Relaxed surfaces of Ni3As2O8 (Cmce)

Miller indices refer to the conventional cell with roughly a = 5.9 Å, b = 11.3 Å, c = 8.2 Å. A slab's termination, or an adsorbate's site, needn't be the most stable one. Unless it was free, the lattice is the bulk crystal's, which may come from another functional.

A (113) slab (20 As, 30 Ni and 80 O atoms, net moment 20 μB), relaxed in r2SCAN:
130
Lattice="6.3583 0 0 1.8584 17.6775 0 0 0 27.7793" pbc="T T F"
O 3.97 15.977 7.065
O 1.591 6.292 7.461
O 1.307 1.149 7.99
O 2.689 13.697 8.102
As 3.14 15.314 8.275
O 3.92 0.118 8.503
Ni 5.967 0.45 8.464
O 1.363 8.962 8.47
O 6.618 4.101 8.597
O 1.709 16.224 8.74
As 1.102 5.55 8.803
Ni 5.926 8.442 8.868
As 2.592 1.079 9.055
O 3.936 7.968 9.103
Ni 2.333 12.203 9.128
O 3.25 2.652 9.335
Ni 5.183 3.18 9.287
O 6.909 11.593 9.423
Ni 6.192 16.009 9.392
O 6.195 6.615 9.627
As 2.58 8.901 9.617
O 4.27 15.336 9.713
O 3.143 10.512 9.883
O 2.41 5.344 9.958
Ni 4.216 6.177 9.977
O 5.639 1.473 10.12
O 6.633 14.314 10.399
O 1.939 0.463 10.533
O 5.802 9.337 10.617
Ni 4.758 13.678 10.722
As 6.423 10.899 10.849
O 4.983 4.288 10.901
O 2.71 13.138 10.881
Ni 2.94 3.755 11.059
O 1.956 8.225 11.072
O 6.124 16.964 11.195
Ni 6.362 7.53 11.442
O 5.183 11.899 11.438
As 4.896 0.824 11.507
Ni 4.172 16.367 11.47
O 1.086 3.185 11.559
As 1.504 14.227 11.564
O 4.417 6.883 11.819
Ni 3.325 11.338 11.766
O 2.224 15.735 11.822
O 3.682 1.935 12.088
O 1.324 10.814 12.072
As 6.23 4.212 12.15
Ni 1.652 1.403 12.33
O 6.844 5.77 12.377
O 4.603 14.603 12.462
O 6.14 0.735 12.644
O 3.876 9.691 12.768
O 3.111 4.654 12.916
Ni 2.004 9.009 12.951
O 7.251 13.542 12.986
As 3.709 6.213 13.205
O 6.335 8.486 13.258
O 4.173 17.311 13.31
O 5.547 3.565 13.56
O 3.286 12.382 13.552
Ni 2.151 16.747 13.598
O 2.481 7.237 13.753
Ni 3.622 2.891 13.892
As 5.115 9.569 13.909
Ni 1.371 11.729 13.889
As 3.983 13.891 13.869
O 6.617 16.223 14.028
O 1.697 2.215 14.22
Ni 6.944 6.715 14.178
O 5.814 11.075 14.23
O 4.925 6.149 14.469
O 2.763 14.974 14.519
As 5.388 17.247 14.574
O 1.849 9.917 14.795
Ni 7.093 14.451 14.83
O 4.132 1.127 14.862
O 5.223 13.767 15.009
O 1.1 5.048 15.13
O 4.496 8.856 15.315
O 0.398 0.013 15.399
Ni 5.587 4.381 15.448
As 1.009 1.572 15.629
O 3.558 3.849 15.689
O 1.416 12.645 15.708
O 6.875 7.723 15.959
Ni 5.772 12.122 16.016
O 4.682 16.576 15.961
O 6.155 2.599 16.222
As 1.234 9.233 16.215
As 2.344 4.962 16.265
Ni 4.928 7.093 16.31
O 3.916 11.561 16.344
Ni 2.737 15.932 16.337
O 2.976 6.496 16.583
Ni 4.298 2.027 16.718
O 7.141 15.233 16.71
O 2.258 1.495 16.878
O 6.386 10.319 16.903
As 2.675 12.562 16.931
Ni 4.339 9.777 17.054
O 5.303 5.319 17.245
O 3.296 14.124 17.164
O 2.464 9.143 17.38
O 1.604 4.314 17.656
O 4.83 0.437 17.821
Ni 4.882 17.283 17.804
O 5.957 12.947 17.899
O 4.829 8.124 18.071
O 2.903 16.841 18.147
As 6.518 14.559 18.166
O 3.987 3.131 18.439
Ni 2.906 7.45 18.389
O 2.191 11.866 18.358
Ni 2.048 2.611 18.483
As 4.649 4.701 18.721
Ni 6.768 11.256 18.655
O 5.163 15.492 18.681
Ni 3.172 15.017 18.917
As 6.14 0.231 18.973
O 1.032 7.229 19.043
O 0.621 1.682 19.179
Ni 1.278 5.325 19.312
O 3.322 5.662 19.275
O 7.735 14.496 19.313
As 5.961 8.143 19.507
O 6.418 9.757 19.68
O 5.935 4.628 19.784
O 7.518 17.163 20.316
O 5.13 7.481 20.717

A (131) slab (16 As, 24 Ni and 64 O atoms, net moment 16 μB), relaxed in r2SCAN:
104
Lattice="10.0685 0 0 4.8797 9.1193 0 0 0 27.2248" pbc="T T F"
O 8.075 6.91 7.03
O 5.126 3.083 7.685
Ni 4.366 4.761 7.723
O 5.252 6.332 7.741
O 10.644 6.395 8.039
As 8.974 6.614 8.335
O 6.114 8.873 8.484
O 2.327 2.396 8.809
O 7.435 2.246 8.898
Ni 12.18 6.699 8.973
As 5.381 7.473 8.971
O 3.035 4.984 9.117
Ni 2.881 0.51 9.17
As 5.799 2.705 9.169
O 8.382 5.196 9.209
O 13.765 7.885 9.245
O 8.938 8.006 9.413
Ni 8.275 0.549 9.493
Ni 9.051 3.378 9.601
O 4.846 1.406 9.838
As 2.253 3.657 9.873
O 9.793 1.578 10.094
O 5.713 4.068 10.194
O 10.758 4.186 10.28
O 6.1 6.885 10.423
Ni 10.449 8.714 10.436
Ni 7.25 5.285 10.827
O 11.479 7.055 10.773
O 2.229 0.737 11.062
O 7.207 0.687 11.115
O 3.117 3.374 11.383
O 8.099 3.382 11.441
As 0.646 1.174 11.483
Ni 3.938 1.509 11.806
O 3.792 6.162 11.797
O 8.843 6.165 11.836
As 7.208 2.042 12.147
Ni 4.756 4.327 12.078
Ni 9.773 4.351 12.153
As 12.285 6.629 12.201
O 9.571 8.812 12.186
O 14.803 8.952 12.154
Ni 5.511 7.125 12.345
O 5.61 2.507 12.432
O 10.689 2.531 12.498
O 6.398 5.265 12.843
O 11.412 5.283 12.898
As 8.787 7.485 12.893
O 7.182 7.914 13.231
Ni 2.231 3.42 13.314
O 12.231 7.921 13.29
O 8.004 1.614 13.569
O 3.175 1.677 13.654
O 3.83 4.49 13.936
Ni 13.83 8.993 13.912
O 8.877 4.494 13.994
As 7.273 4.927 14.331
O 4.648 7.13 14.326
O 9.661 7.145 14.38
O 0.491 0.762 14.73
O 5.57 0.784 14.796
Ni 10.548 5.286 14.878
O 6.493 3.6 15.04
As 3.772 5.785 15.022
As 3.972 1.249 15.076
O 11.328 3.461 15.074
Ni 6.291 8.061 15.074
Ni 11.3 8.08 15.148
Ni 7.244 1.783 15.418
O 7.215 6.245 15.389
O 12.266 6.251 15.429
As 10.536 2.12 15.744
O 7.96 9.03 15.784
O 12.943 9.034 15.845
O 3.972 2.603 16.11
O 8.952 2.552 16.167
Ni 8.808 7.126 16.397
O 4.573 5.354 16.451
Ni 5.598 3.694 16.779
O 9.958 5.525 16.801
O 5.306 8.227 16.941
O 10.348 8.339 17.032
O 1.392 1.715 17.135
O 6.335 1.887 17.385
As 13.812 8.755 17.353
Ni 7.011 9.033 17.627
Ni 2.906 2.741 17.731
O 7.11 4.4 17.806
O 12.363 4.519 17.965
O 7.679 7.215 18.012
As 5.384 0.585 18.054
Ni 8.297 2.785 18.06
O 13.041 7.427 18.12
O 3.748 1.045 18.326
As 10.677 4.938 18.252
Ni 3.867 5.702 18.254
O 8.854 0.898 18.415
O 9.945 3.538 18.741
As 7.075 5.797 18.884
O 5.411 6.033 19.183
O 6.058 0.207 19.537
O 10.822 6.074 19.482
Ni 11.7 7.65 19.504
O 7.985 5.496 20.182

A (110) slab (8 As, 12 Ni and 32 O atoms, net moment 8 μB), relaxed in r2SCAN:
52
Lattice="6.3583 0 0 0 8.1576 0 0 0 25.5687" pbc="T T F"
O 0.295 3.958 6.914
O 4.74 2.028 7.713
As 6 3.079 8.095
O 2.801 4.273 8.238
Ni 2.98 2.382 8.291
O 0.974 1.946 8.779
O 0.919 6.233 8.976
Ni 0.802 0.01 9.088
O 5.448 4.032 9.462
As 2.139 5.115 9.501
Ni 5.338 6.005 9.529
O 5.268 8.06 9.585
O 3.346 1.793 10.138
O 3.412 6.069 10.144
O 1.474 4.108 10.718
As 4.613 0.901 10.808
Ni 1.507 2.073 10.823
O 1.359 0.028 10.955
O 5.832 1.992 11.427
Ni 5.902 4.049 11.433
O 5.9 6.114 11.529
Ni 3.871 6.113 12.089
O 4.025 8.137 12.095
O 3.965 4.068 12.158
As 0.749 7.203 12.198
O 2.011 2.172 12.76
O 2.002 6.254 12.809
As 3.262 3.123 13.369
O 0.049 8.146 13.41
Ni 0.138 2.035 13.479
O 6.347 4.06 13.472
O 4.469 2.036 14.04
O 4.537 6.072 14.143
Ni 4.469 8.132 14.134
O 2.652 4.107 14.609
Ni 2.505 6.153 14.746
As 5.757 4.98 14.759
O 2.538 0.031 14.855
O 0.598 1.993 15.424
O 0.667 5.869 15.43
Ni 5.032 1.932 16.04
O 5.098 3.982 15.983
As 1.873 1.042 16.068
O 4.923 8.116 16.104
Ni 3.209 4.1 16.48
O 3.092 2.162 16.591
O 3.031 6.026 16.793
O 1.21 0.197 17.331
Ni 1.041 6.466 17.276
As 4.376 7.163 17.471
O 5.634 6.108 17.847
O 3.722 8.039 18.653

A (130) slab (16 As, 24 Ni and 64 O atoms, net moment 16 μB), relaxed in r2SCAN:
104
Lattice="8.1576 0 0 0 10.4922 0 0 0 28.1935" pbc="T T F"
O 0.105 5.303 7.146
O 6.046 7.003 7.052
Ni 1.628 4.507 7.627
O 2.092 2.728 7.809
As 7.163 6.312 7.982
O 0.364 0.653 8.135
O 5.879 9.551 8.62
O 0.079 7.531 8.701
Ni 7.762 9.476 8.719
O 3.761 7.74 8.835
As 1.091 1.943 8.902
Ni 1.966 7.272 9.127
O 2.262 5.328 9.268
O 6.457 5.352 9.275
O 0.089 3.144 9.618
As 4.85 8.723 9.633
Ni 6.271 3.431 9.729
O 4.212 3.425 9.773
O 2.144 1.348 10.183
Ni 4.183 1.417 10.262
O 6.154 1.489 10.253
O 3.916 9.962 10.392
As 3.21 4.606 10.482
O 8.142 10.034 10.601
Ni 1.985 9.878 10.742
O 5.828 7.944 10.833
O 1.883 7.916 10.981
Ni 6.13 6 11.125
O 4.097 5.81 11.26
As 7.201 0.729 11.374
O 0.023 5.956 11.356
O 2.091 3.904 11.641
Ni 0.047 3.909 11.665
O 6.151 3.921 11.741
O 0.047 1.904 12.08
As 0.932 7.143 12.148
Ni 2.07 1.866 12.208
O 4.094 2.018 12.16
O 6.24 10.436 12.526
O 2.144 10.402 12.635
Ni 6.093 8.461 12.762
As 5.065 3.184 12.914
O 8.131 8.3 12.926
O 4.063 8.455 12.988
O 2.038 6.414 13.294
Ni 4.08 6.415 13.275
O 6.124 6.406 13.264
O 4.092 4.386 13.601
O 0.024 4.506 13.646
Ni 2.052 4.361 13.746
As 3.132 9.632 13.772
O 1.948 2.389 14.128
O 6.025 2.414 14.07
Ni 6.131 0.442 14.448
As 7.213 5.664 14.421
O 4.102 0.294 14.549
O 0.012 0.416 14.596
Ni 0.006 8.879 14.923
O 2.045 8.889 14.93
O 6.117 8.882 14.898
O 8.142 6.839 15.207
As 0.985 1.619 15.281
O 4.054 6.994 15.269
Ni 2.015 6.835 15.431
O 6.227 4.892 15.559
O 2.159 4.86 15.668
O 0.014 2.782 16.039
Ni 6.149 2.939 15.989
As 5.011 8.154 16.044
O 4.127 2.901 16.118
O 2.071 0.881 16.456
Ni 4.121 0.892 16.531
O 6.169 0.897 16.557
As 3.122 4.076 16.82
O 4.101 9.339 16.839
O 0.016 9.481 16.935
Ni 2.049 9.294 17.068
O 5.963 7.382 17.211
Ni 6.06 5.422 17.448
O 1.747 7.349 17.362
O 4.065 5.264 17.591
As 7.288 0.194 17.713
O 7.992 5.327 17.805
O 2.075 3.314 17.94
Ni 0.106 3.379 17.939
O 6.219 3.461 18.017
O 0.13 1.376 18.426
Ni 2.187 1.373 18.463
O 4.165 1.647 18.57
As 0.774 6.564 18.562
O 2.372 9.942 18.919
O 6.352 9.959 18.933
Ni 6.045 8.017 19.069
As 5.155 2.859 19.289
O 7.841 7.542 19.363
Ni 3.691 5.832 19.468
O 4.156 7.765 19.463
O 1.809 5.73 19.566
O 4.405 4.133 20.053
As 3.084 8.978 20.202
O 6.157 2.076 20.383
Ni 5.704 0.296 20.565
O 4.187 9.978 21.043
O 1.977 8.27 21.132

A (133) slab (20 As, 30 Ni and 80 O atoms, net moment 20 μB), relaxed in r2SCAN:
130
Lattice="10.4922 0 0 4.4457 12.5247 0 0 0 26.7811" pbc="T T F"
O 5.114 1.318 7.132
Ni 3.369 1.195 7.836
O 9.19 10.108 7.883
O 6.903 11.946 7.902
O 6.503 9.211 8.128
O 1.806 2.144 8.295
As 7.635 10.421 8.332
O 3.27 5.484 8.602
As 5.781 1.099 8.651
O 10.951 12.092 8.725
Ni 1.023 0.307 8.944
O 6.826 2.397 9.043
O 3.354 8.625 8.998
Ni 5.205 8.299 9.179
Ni 12.708 11.603 9.348
O 4.141 11.38 9.392
O 10.995 4.417 9.599
O 4.348 1.131 9.66
O 10.397 1.699 9.723
Ni 8.585 1.992 9.655
As 1.152 2.917 9.693
Ni 10.04 10.458 9.91
O 11.451 7.408 10.007
As 3.825 5.485 10.121
O 11.942 10.045 10.14
O 7.998 10.647 10.055
As 12.686 8.482 10.186
O 4.714 4.005 10.378
O 4.993 6.771 10.416
O 8.038 0.451 10.726
Ni 6.602 3.691 10.663
O 5.542 9.501 10.819
As 4.79 11.054 10.943
O 8.51 3.284 11.044
O 5.968 12.33 10.958
O 2.089 2.545 11.075
Ni 11.007 5.792 11.075
O 8.964 6.161 11.108
Ni 4.047 2.457 11.394
O 2.614 5.596 11.362
O 9.541 9.069 11.399
Ni 7.583 9.208 11.359
Ni 8.018 12.078 11.387
O 10.046 11.867 11.49
O 6.061 2.06 11.835
O 3.004 8.374 11.787
As 6.785 0.469 11.885
Ni 5.055 7.936 12.074
O 14.132 11.194 12.146
O 6.64 4.962 12.173
As 7.856 6.145 12.327
O 7.023 7.636 12.348
Ni 1.515 1.267 12.578
O 10.042 1.592 12.578
As 9.3 3.114 12.563
O 10.458 4.34 12.626
O 7.338 10.647 12.693
O 3.548 0.901 12.824
O 11.034 7.125 12.815
As 10.359 8.731 12.833
Ni 2.578 6.741 13.005
O 4.017 3.622 13.052
O 11.503 9.934 13.178
O 7.541 0.246 13.366
Ni 6.05 3.414 13.392
O 4.557 6.577 13.409
Ni 13.517 9.674 13.393
O 5.038 9.417 13.609
O 8.08 3.2 13.735
Ni 9.517 0.086 13.78
O 8.548 5.925 13.958
As 6.18 10.623 13.951
O 5.507 12.228 13.968
O 9.203 8.706 14.09
O 1.642 2.483 14.162
As 2.797 3.713 14.224
O 2.054 5.235 14.208
Ni 10.58 5.563 14.203
O 9.518 11.717 14.439
As 4.239 0.684 14.455
O 5.457 1.865 14.61
O 12.899 8.156 14.64
Ni 11.485 11.42 14.711
O 6.035 4.765 14.945
As 5.314 6.358 14.889
O 13.536 10.975 15
O 6.497 7.485 15.292
O 9.485 1.23 15.424
Ni 8.049 4.372 15.387
Ni 8.521 7.272 15.39
Ni 8.955 10.143 15.423
O 6.998 10.28 15.384
O 3.133 0.666 15.675
Ni 1.091 1.04 15.717
O 3.586 3.545 15.748
O 10.01 4.283 15.705
O 10.565 7.026 15.833
As 11.747 8.3 15.842
O 4.061 6.379 16.046
O 10.995 9.854 15.968
Ni 5.492 3.135 16.122
O 7.104 0.062 16.368
O 7.382 2.827 16.409
As 14.344 10.872 16.603
As 8.273 1.347 16.664
O 8.538 8.705 16.728
O 4.591 9.307 16.667
O 5.096 11.938 16.77
Ni 6.496 8.896 16.882
As 10.947 3.92 17.088
Ni 3.505 4.851 17.119
O 12.192 5.15 17.057
O 7.755 5.702 17.124
O 1.11 2.423 17.187
Ni 3.832 7.732 17.433
O 12.401 7.972 17.391
Ni 11.332 11.058 17.607
O 5.267 4.436 17.73
Ni 11.067 6.524 17.842
O 13.183 10.744 17.792
As 6.316 5.727 18.127
O 5.592 7.26 18.053
O 8.834 1.355 18.181
As 8.901 8.936 18.45
O 10.293 4.695 18.484
O 10.031 10.148 18.655
O 9.633 7.414 18.889
O 7.344 9.252 18.895
Ni 8.725 5.638 18.951
O 6.98 5.506 19.648

A (111) slab (12 As, 18 Ni and 48 O atoms, net moment 12 μB), relaxed in r2SCAN with the first 30 atoms held:
78
Lattice="6.3583 0 0 2.7389 9.6889 0 0 0 27.1842" pbc="T T F"
O 6.088 1.527 11.312
Ni 3.619 4.048 11.391
Ni 4.989 8.892 11.391
O 7.509 6.568 11.47
O 1.695 3.645 12.012
Ni 5.628 6.096 11.975
O 3.065 8.497 12.017
O 2.272 0.92 12.505
O 3.597 5.777 12.486
As 2.377 7.039 12.535
Ni 0.242 0.589 13.008
O 4.106 2.971 13.081
O 5.476 7.807 13.076
O 6.139 4.947 13.536
O 4.719 0.328 13.648
As 3.493 1.492 13.632
As 7.365 3.783 13.553
O 6.752 2.304 14.104
O 8.121 7.157 14.109
Ni 4.258 4.686 14.176
As 4.862 7.925 14.649
O 2.228 4.355 14.679
O 3.641 9.187 14.699
O 2.805 1.631 15.172
O 4.174 6.467 15.167
Ni 7.969 8.868 15.209
O 6.088 8.396 15.714
Ni 0.88 1.227 15.793
Ni 2.25 6.072 15.793
O 4.77 3.748 15.872
O 3.846 9.571 7.041
Ni 4.956 2.027 7.419
O 3.08 1.737 7.491
O 4.128 6.558 7.553
Ni 8.548 8.951 7.787
O 6.458 8.754 7.939
As 2.427 0.186 8.038
O 5.046 3.738 8.131
O 6.866 5.771 8.633
Ni 3.066 3.485 8.665
O 5.544 0.921 8.793
As 3.709 6.616 9.117
O 1.152 3.144 9.162
As 6.285 4.349 9.231
O 2.453 7.791 9.285
O 1.857 0.324 9.642
O 3.124 5.12 9.746
Ni 6.918 7.451 9.676
As 4.821 1.022 10.347
O 3.637 2.31 10.285
O 4.958 7.175 10.268
Ni 1.61 2.004 10.77
O 5.57 4.428 10.773
O 6.9 9.243 10.799
O 5.28 0.797 16.437
Ni 2.893 3.265 16.42
O 6.706 5.706 16.389
O 0.876 2.959 16.861
As 6.019 4.235 16.896
O 2.309 7.791 16.946
Ni 6.637 7.463 17.4
O 1.412 0.188 17.478
O 2.687 4.984 17.522
As 4.627 1.017 18.006
O 3.289 2.065 17.988
O 4.812 7.198 18.013
As 3.59 8.379 17.991
O 5.445 4.278 18.451
Ni 1.295 1.958 18.593
O 6.76 9.158 18.59
O 5.795 1.511 19.086
As 2.169 5.018 19.15
O 7.202 6.31 19.287
Ni 5.134 5.859 19.405
O 3.118 8.476 19.606
O 1.553 3.583 19.702
Ni 7.705 8.08 19.838
O 3.387 5.641 20.123

A (101) slab (20 As, 30 Ni and 80 O atoms, net moment 20 μB), relaxed in r2SCAN:
130
Lattice="10.0685 0 0 0 11.2642 0 0 0 25.9261" pbc="T T F"
O 2.026 0.272 6.685
O 7.062 10.968 6.684
O 4.566 1.369 6.82
O 9.601 9.869 6.818
O 2.598 3.134 7.109
O 7.633 8.106 7.106
As 2.992 1.451 7.343
O 9.767 1.914 7.348
O 4.736 9.326 7.35
As 8.027 9.788 7.341
Ni 6.075 0.914 7.819
Ni 1.041 10.323 7.82
Ni 3.755 4.178 8.334
Ni 8.788 7.066 8.336
Ni 6.184 8.259 8.448
Ni 1.15 2.98 8.451
As 9.159 1.426 8.813
As 4.126 9.815 8.814
O 7.512 1.215 9.133
O 2.549 1.483 9.086
O 7.582 9.754 9.084
O 2.478 10.023 9.133
O 4.985 0.022 9.323
O 4.982 2.907 9.321
O 4.888 5.446 9.314
O 9.926 5.796 9.311
O 10.024 8.338 9.319
O 10.019 11.218 9.322
O 7.448 4.171 9.404
O 2.417 7.068 9.404
O 2.232 4.27 9.52
O 7.266 6.969 9.522
O 9.864 2.64 9.777
O 4.832 8.601 9.776
As 5.908 4.213 10.008
As 0.877 7.028 10.007
Ni 4.096 1.501 10.477
Ni 9.08 4.246 10.523
Ni 4.047 6.999 10.526
Ni 9.128 9.737 10.474
Ni 6.612 0.01 10.564
Ni 1.575 11.231 10.56
As 2.295 4.189 11.212
As 7.329 7.052 11.213
O 8.273 0.048 11.728
O 3.093 2.776 11.681
O 5.808 4.257 11.702
O 0.774 6.981 11.701
O 8.128 8.464 11.681
O 3.238 11.192 11.729
O 5.695 1.38 11.787
O 0.704 4.26 11.756
O 3.207 5.559 11.774
O 8.241 5.681 11.773
O 5.738 6.977 11.757
O 0.661 9.859 11.784
O 0.681 1.272 11.895
O 8.359 2.8 11.874
O 3.328 8.44 11.877
O 5.716 9.966 11.895
As 9.148 1.419 12.433
As 4.114 9.823 12.436
Ni 2.363 1.41 12.963
Ni 7.397 4.133 12.963
Ni 4.881 5.618 12.965
Ni 9.913 5.618 12.961
Ni 2.363 7.108 12.963
Ni 7.397 9.833 12.963
As 5.646 1.419 13.493
As 0.611 9.823 13.49
O 4.044 1.272 14.031
O 1.397 8.44 14.049
O 9.078 9.966 14.031
O 9.099 1.38 14.139
O 6.434 2.8 14.052
O 4.064 9.859 14.142
O 6.52 0.048 14.199
O 1.632 2.776 14.245
O 4.021 4.26 14.17
O 8.986 4.257 14.224
O 1.519 5.559 14.152
O 6.553 5.681 14.153
O 3.951 6.981 14.226
O 9.055 6.977 14.169
O 6.666 8.464 14.245
O 1.487 11.192 14.197
As 2.43 4.189 14.714
As 7.465 7.052 14.713
Ni 8.182 0.01 15.362
Ni 0.629 1.501 15.449
Ni 5.713 4.246 15.403
Ni 0.678 6.999 15.4
Ni 3.151 11.231 15.367
Ni 5.666 9.737 15.452
As 8.886 4.213 15.918
As 3.849 7.028 15.919
O 4.93 2.64 16.15
O 9.962 8.601 16.15
O 2.493 4.27 16.406
O 7.528 6.969 16.404
O 7.346 4.171 16.522
O 2.308 7.068 16.523
O 9.809 0.022 16.603
O 9.812 2.907 16.605
O 9.906 5.446 16.612
O 4.868 5.796 16.616
O 4.77 8.338 16.607
O 4.775 11.218 16.604
O 7.282 1.215 16.793
O 2.176 1.483 16.84
O 7.212 9.754 16.843
O 2.247 10.023 16.793
As 5.634 1.426 17.113
As 0.599 9.815 17.112
Ni 3.575 2.98 17.475
Ni 8.61 8.259 17.478
Ni 0.97 4.178 17.592
Ni 6.006 7.066 17.59
Ni 8.719 0.914 18.107
Ni 3.685 10.323 18.107
As 1.733 1.451 18.583
O 5.027 1.914 18.578
O 10.058 9.326 18.576
As 6.766 9.788 18.585
O 2.127 3.134 18.817
O 7.161 8.106 18.82
O 0.159 1.369 19.106
O 5.192 9.869 19.108
O 2.699 0.272 19.241
O 7.731 10.968 19.243
